Relaxed surfaces of WZr3N6 (Ia-3)

Miller indices refer to the conventional cell with roughly a = 9.9 Å. A slab's termination, or an adsorbate's site, needn't be the most stable one. Unless it was free, the lattice is the bulk crystal's, which may come from another functional.

A (111) slab (96 N, 16 W and 48 Zr atoms), relaxed in r2SCAN with the first 68 atoms held:
160
Lattice="14.1342 0 0 7.0671 12.2406 0 0 0 25.7227" pbc="T T F"
N 12.273 3.416 10.901
N 19.173 8.921 10.901
N 10.956 12.144 10.901
N 13.818 6.046 10.965
N 16.123 8.944 10.965
N 12.461 9.491 10.965
Zr 8.535 1.193 11.175
Zr 3.833 4.253 11.175
Zr 8.834 6.795 11.175
Zr 15.901 6.795 11.175
Zr 12.068 7.313 11.175
Zr 14.433 10.373 11.175
W 7.067 4.08 11.419
W 14.134 4.08 11.419
W 10.601 10.2 11.419
W 17.668 10.2 11.419
Zr 2.066 0.847 11.663
Zr 5.3 1.365 11.663
Zr 12.367 1.365 11.663
Zr 10.302 3.907 11.663
Zr 5.599 6.968 11.663
Zr 6.768 10.028 11.663
N 14.45 2.114 11.873
N 15.995 4.744 11.936
N 10.246 8.257 11.936
N 8.74 10.91 11.873
N 16.162 11.48 11.936
N 19.212 11.457 11.873
N 10.285 1.813 12.299
N 3.494 2.428 12.299
N 7.422 8 12.299
N 7.106 2.319 12.452
N 5.522 4.927 12.452
N 8.573 4.995 12.452
N 12.629 7.246 13.27
N 15.679 7.314 13.27
N 14.095 9.921 13.27
N 13.779 4.24 13.424
N 17.707 9.813 13.424
N 10.917 10.428 13.424
N 5.039 0.761 13.786
N 10.956 3.984 13.786
N 5.206 7.496 13.786
N 1.989 0.783 13.85
N 12.461 1.331 13.85
N 6.751 10.127 13.85
Zr 14.433 2.213 14.06
Zr 15.602 5.273 14.06
Zr 10.9 8.333 14.06
Zr 8.834 10.875 14.06
Zr 15.901 10.875 14.06
Zr 19.135 11.393 14.06
W 3.534 2.04 14.304
W 10.601 2.04 14.304
W 7.067 8.16 14.304
W 14.134 8.16 14.304
Zr 6.768 1.867 14.548
Zr 9.133 4.928 14.548
Zr 5.3 5.446 14.548
Zr 12.367 5.446 14.548
Zr 17.369 7.988 14.548
Zr 12.667 11.048 14.548
N 10.246 0.097 14.821
N 8.74 2.749 14.758
N 2.028 3.319 14.821
N 5.078 3.297 14.758
N 7.383 6.194 14.758
N 8.928 8.825 14.821
N 14.125 1.775 7.533
N 19.669 11.345 7.533
N 8.609 11.361 7.533
N 3.588 1.824 7.81
N 10.761 2.195 7.81
N 6.853 8.221 7.81
N 6.798 1.891 7.98
N 9.097 4.942 7.98
N 5.306 5.408 7.98
N 12.046 4.933 8.076
N 17.973 7.966 8.076
N 12.383 11.582 8.076
W 0 0 8.231
Zr 8.851 2.704 8.323
Zr 4.984 3.223 8.323
Zr 7.367 6.313 8.323
Zr 11.001 0.208 8.459
Zr 1.747 2.609 8.459
Zr 8.453 9.423 8.459
W 6.903 0.138 8.697
Zr 12.578 2.876 8.672
W 10.563 5.909 8.697
W 3.735 6.193 8.697
Zr 19.489 9.454 8.672
Zr 10.336 12.15 8.672
Zr 13.814 5.929 8.887
N 15.73 6.812 8.933
N 12.168 7.453 8.933
Zr 16.226 8.999 8.887
Zr 12.362 9.553 8.887
N 14.504 10.217 8.933
N 8.893 0.627 9.108
N 3.164 4.226 9.108
N 9.145 7.388 9.108
N 14.455 3.952 9.454
N 10.329 9.987 9.454
N 17.618 10.543 9.454
N 1.574 0.934 9.586
N 12.538 0.896 9.586
N 7.089 10.41 9.586
N 5.573 3.166 10.362
N 8.606 3.243 10.362
N 7.022 5.832 10.362
N 6.666 0.158 10.568
N 10.664 5.693 10.568
N 3.872 6.389 10.568
N 17.33 5.852 15.155
N 10.537 6.547 15.155
N 14.536 12.082 15.155
N 14.179 6.409 15.361
N 12.595 8.997 15.361
N 15.629 9.075 15.361
N 14.112 1.83 16.137
N 8.663 11.345 16.137
N 19.627 11.306 16.137
N 3.583 1.698 16.269
N 10.872 2.254 16.269
N 6.746 8.289 16.269
N 12.057 4.853 16.614
N 18.037 8.015 16.614
N 12.309 11.613 16.614
N 6.697 2.024 16.789
Zr 8.839 2.688 16.835
Zr 4.975 3.242 16.835
N 9.033 4.788 16.789
N 5.471 5.429 16.789
Zr 7.387 6.311 16.835
W 17.466 6.047 17.026
W 10.638 6.331 17.026
W 14.298 12.102 17.026
Zr 10.865 0.09 17.05
Zr 1.713 2.786 17.05
Zr 8.624 9.364 17.05
Zr 12.748 2.818 17.264
Zr 19.454 9.631 17.264
Zr 10.2 12.032 17.264
Zr 13.835 5.928 17.399
Zr 16.218 9.017 17.399
Zr 12.35 9.536 17.399
W 0 0 17.492
N 8.818 0.658 17.646
N 3.228 4.275 17.646
N 9.155 7.307 17.646
N 15.895 6.833 17.743
N 12.104 7.299 17.743
N 14.403 10.349 17.743
N 14.348 4.019 17.912
N 10.441 10.046 17.912
N 17.613 10.416 17.912
N 1.532 0.896 18.19
N 12.592 0.879 18.19
N 7.077 10.466 18.19

A (332) slab (120 N, 20 W and 60 Zr atoms), relaxed in r2SCAN with the first 80 atoms held:
200
Lattice="14.1342 0 0 0 16.5738 0 0 0 26.2364" pbc="T T F"
N 7.422 10.794 11.14
N 3.889 2.577 11.173
Zr 8.535 3.894 11.217
Zr 10.302 6.653 11.226
N 1.861 7.524 11.349
Zr 5.3 4.149 11.668
Zr 12.367 4.149 11.668
N 0.316 4.923 11.744
N 12.106 15.977 11.734
N 5.394 16.55 11.697
Zr 7.366 0.881 11.75
Zr 2.066 3.639 11.758
N 5.522 7.794 11.826
N 8.573 7.861 11.814
N 14.095 12.855 11.762
N 10.917 13.38 11.825
N 9.056 16.011 11.793
N 3.573 12.774 11.932
W 3.534 0.753 12.021
W 10.601 0.753 12.021
N 3.494 5.306 12.11
N 12.145 2.07 12.249
N 10.285 4.7 12.217
N 12.629 10.22 12.227
N 1.545 10.287 12.216
Zr 13.835 0.626 12.291
N 1.673 1.531 12.344
N 9.095 2.103 12.308
N 7.106 5.226 12.28
N 6.751 13.157 12.297
Zr 5.001 14.441 12.283
Zr 1.767 13.931 12.373
Zr 8.834 13.931 12.373
N 5.206 10.556 12.692
Zr 10.9 11.428 12.815
Zr 12.667 14.186 12.824
N 13.779 7.287 12.902
N 3.178 15.503 12.869
W 0 11.3 13.086
W 7.067 11.3 13.086
N 10.956 7.097 13.303
Zr 1.468 8.414 13.348
N 0.355 15.314 13.27
Zr 3.234 11.173 13.357
N 8.928 12.045 13.48
N 12.461 4.496 13.828
Zr 5.3 8.67 13.799
Zr 12.367 8.67 13.799
N 7.028 0.801 13.892
N 5.039 3.924 13.865
N 1.989 3.957 13.923
Zr 0.299 5.401 13.881
Zr 9.133 8.159 13.889
N 7.383 9.443 13.875
N 1.506 12.381 13.945
N 3.85 1.326 13.955
N 12.589 12.314 13.957
N 10.64 0.721 14.062
W 3.534 5.273 14.151
W 10.601 5.273 14.151
N 10.562 9.826 14.24
N 3.217 9.22 14.348
N 8.612 14.807 14.346
N 13.818 1.104 14.428
Zr 12.068 2.388 14.414
Zr 6.768 5.146 14.422
N 2.028 6.623 14.438
N 5.078 6.59 14.38
N 0.039 9.746 14.41
N 5.561 14.74 14.358
Zr 1.767 1.877 14.504
Zr 8.834 1.877 14.504
N 8.74 6.051 14.475
N 12.273 15.076 14.823
Zr 3.833 15.948 14.946
Zr 5.599 2.133 14.955
N 10.246 3.45 14.999
N 6.712 11.807 15.033
W 0 15.82 15.217
W 7.067 15.82 15.217
N 0.039 3.745 7.479
N 3.625 3.71 7.769
N 10.858 4.346 7.755
N 6.85 3.869 7.884
N 1.558 1.13 7.961
N 12.611 1.15 8.001
Zr 4.922 5.129 8.084
Zr 8.858 4.66 8.249
Zr 1.795 4.746 8.254
N 5.299 1.453 8.487
W 0.067 2.167 8.5
Zr 12.657 5.02 8.59
N 3.327 6.259 8.609
Zr 11.062 2.404 8.686
N 13.907 14.697 8.793
W 6.892 2.296 8.95
Zr 3.24 2.083 9.018
N 0.404 6.134 9.083
N 10.902 14.515 9.113
N 8.951 2.904 9.246
Zr 1.382 15.976 9.228
Zr 12.432 16.087 9.444
N 7.455 0.314 9.541
N 2.038 11.565 9.505
N 12.365 11.987 9.471
N 7.039 8.308 9.63
N 4.995 11.561 9.624
N 1.556 3.267 9.67
N 12.606 3.299 9.688
Zr 0.288 12.93 9.651
Zr 9.177 15.687 9.738
Zr 5.291 16.211 9.65
N 10.571 0.748 10.026
N 5.608 5.633 10.049
N 8.71 5.7 9.987
N 10.65 8.423 9.955
N 3.701 8.967 9.955
W 10.789 12.869 10.022
N 5.113 14.167 10.044
N 3.257 0.145 10.135
N 13.851 8.68 10.076
W 3.495 12.638 10.062
N 0.044 0.571 10.183
Zr 12.079 9.879 10.2
N 8.648 13.565 10.161
N 2.075 14.136 10.218
Zr 1.742 9.468 10.291
Zr 6.751 12.672 10.267
Zr 8.843 9.307 10.38
N 12.256 6.038 10.498
Zr 3.708 6.937 10.52
Zr 5.492 9.672 10.583
W 14.12 6.85 10.709
N 6.674 2.726 10.77
W 6.884 6.879 10.847
N 10.205 11.018 10.798
N 7.478 3.254 15.376
N 3.875 11.598 15.444
Zr 10.296 15.727 15.352
Zr 8.532 12.872 15.517
N 1.852 16.449 15.534
Zr 7.39 9.884 15.926
N 14.123 5.343 16.026
N 12.01 8.442 15.995
N 5.474 9.05 16.012
Zr 5.316 13.123 16.008
Zr 12.391 13.086 15.964
N 5.523 0.262 16.101
N 8.566 0.349 16.082
N 10.873 5.819 16.074
W 10.635 9.923 16.095
Zr 2.031 12.488 16.147
N 3.593 5.297 16.174
N 9.014 8.434 16.159
W 3.374 9.645 16.155
N 0.232 13.787 16.188
N 3.474 14.283 16.311
Zr 4.982 6.87 16.441
N 1.64 2.69 16.456
N 12.575 2.683 16.472
Zr 8.841 6.34 16.54
Zr 13.826 9.605 16.521
N 9.135 11.09 16.488
N 10.324 13.721 16.51
N 6.708 5.696 16.626
N 1.726 10.458 16.636
N 12.078 11.046 16.627
N 7.137 14.326 16.573
Zr 1.726 6.467 16.711
N 5.264 3.091 16.882
Zr 12.745 6.528 16.939
N 3.236 8.036 17.073
N 13.831 16.301 17.125
W 7.217 3.619 17.198
Zr 10.851 3.841 17.187
N 0.215 7.835 17.341
N 10.961 16.24 17.343
Zr 3.164 3.579 17.458
W 0.023 3.861 17.641
Zr 1.58 0.932 17.729
N 8.828 4.501 17.683
Zr 12.451 1.272 17.888
Zr 9.088 0.713 18.141
Zr 5.295 1.136 18.056
N 5.16 13.085 18.116
Zr 0.321 14.486 18.136
W 10.644 14.615 18.123
N 7.348 2.028 18.244
N 1.55 4.827 18.189
N 12.606 4.813 18.201
W 3.438 14.301 18.17
N 2.092 13.04 18.262
N 10.559 2.092 18.387
N 3.393 1.768 18.46
N 12.386 14.035 18.527
N 0.049 2.205 18.643
Zr 6.658 14.414 18.611
N 2.15 15.638 18.587
N 5.235 15.72 18.796
N 9.001 15.168 18.969

A (110) slab (48 N, 8 W and 24 Zr atoms), relaxed in r2SCAN with the first 33 atoms held:
80
Lattice="8.6554 0 0 -2.8851 8.1604 0 0 0 28.0216" pbc="T T F"
N 6.333 5.733 11.35
W 1.443 2.04 11.389
W 4.328 6.12 11.389
N 2.323 6.508 11.428
N 1.96 0.097 11.744
N -0.562 1.813 11.705
Zr -1.198 3.907 11.688
Zr 1.687 4.928 12.856
N 3.874 4.864 12.933
N 4.845 7.4 12.894
N 4.845 0.664 13.061
N 1.896 2.749 13.249
Zr 4.083 2.715 13.155
Zr -1.687 6.795 13.155
N 6.179 3.233 13.378
N -0.409 4.995 13.417
Zr 6.969 1.193 13.455
N 1.896 6.194 14.606
Zr 4.083 6.293 14.623
N -0.562 8 14.567
W 4.328 0 14.922
N -0.409 2.319 14.883
W -1.443 4.08 14.922
N 6.179 5.841 14.961
Zr 1.687 1.867 15.221
N 3.874 1.966 15.238
N 6.333 0.16 15.277
N 6.179 3.166 16.428
Zr -1.198 6.968 16.39
N -0.409 4.927 16.467
N 3.874 5.411 16.595
Zr 7.457 1.365 16.689
Zr 1.687 5.446 16.689
N 5.303 3.937 7.423
N 7.708 2.079 7.608
N 2.709 6.815 7.613
N 3.385 1.513 7.667
Zr 1.085 2.306 7.669
W 7.034 3.975 8.083
N 0.663 4.183 8.078
Zr 4.584 5.928 8.128
W 1.5 8.124 8.204
N -1.844 5.899 8.303
Zr 4.396 2.827 9.102
N 0.449 7.145 9.362
N 5.319 0.868 9.519
N 0.996 1.343 9.486
Zr 1.654 5.316 9.516
Zr 7.495 1.304 9.608
N 3.754 4.838 9.654
N 6.547 3.333 9.751
N 4.801 7.352 9.807
Zr -1.713 7.234 9.883
N 3.414 2.272 11.006
N 0.901 3.997 10.991
Zr 4.042 0.169 11.237
N 1.919 3.341 16.756
N 0.958 7.566 16.76
N 0.845 0.727 16.861
Zr 4.019 3.29 16.939
N 6.306 6.329 18.135
N 3.825 8.041 18.148
Zr 6.942 4.22 18.174
N 3.381 1.694 18.447
N -0.596 2.402 18.531
W 4.271 6.165 18.618
W 1.348 2.023 18.751
N 2.277 5.865 18.759
N 4.834 4.148 18.857
Zr 1.608 8.038 18.875
N 0.935 0.701 19.906
Zr 7.363 0.81 19.854
N -0.864 4.805 20.04
Zr 4.033 2.745 20.052
N 1.926 3.251 20.081
Zr -1.689 6.749 20.06
N 5.436 1.261 20.333
Zr 1.04 5.239 20.325
N 4.777 6.756 20.326
N 0.406 7.198 20.324
